Relaxed point defects in Nd6Mg23 (Fm-3m)

Each is one defect in a periodic cell, named by the atoms that it adds and removes. Nearby atoms may have rearranged, and its site needn't be the most stable one. Unless it was free, the lattice is the bulk crystal's, which may come from another functional.

One interstitial H atom (HMg23Nd6, net moment 1.1 μB), relaxed in r2SCAN with the lattice free:
30
Lattice="7.2019 0 -7.2019 -7.2019 -7.2019 0 -0.0197 7.2216 -7.2215" pbc="T T T"
Mg 2.43 2.517 -11.977
Mg 4.717 4.803 -11.977
Nd -0.018 0.049 -11.527
Mg -0.015 -3.538 -10.838
Mg 3.569 0.047 -10.838
Mg 4.735 2.499 -9.672
Mg 2.43 4.803 -9.691
Mg -1.76 -1.723 -8.966
Mg 1.73 -1.698 -8.956
Mg -1.776 1.807 -8.981
Mg 1.754 1.792 -8.966
H 5.988 1.246 -8.42
Nd -0.046 -4.336 -7.251
Nd 4.367 0.077 -7.251
Mg 3.599 -3.567 -7.21
Mg -3.633 -3.538 -7.221
Nd -4.321 0.049 -7.223
Mg -0.037 0.068 -7.242
Nd -0.018 4.353 -7.223
Mg -1.751 -1.698 -5.476
Mg 1.726 -1.695 -5.479
Mg -1.76 1.792 -5.451
Mg 1.73 1.782 -5.476
Mg -2.472 -4.699 -4.758
Mg -4.749 -2.421 -4.753
Mg -3.603 -7.165 -3.607
Mg -0.005 -3.567 -3.607
Nd -0.046 0.077 -2.838
Mg -4.755 -4.699 -2.475
Mg -2.472 -2.416 -2.475
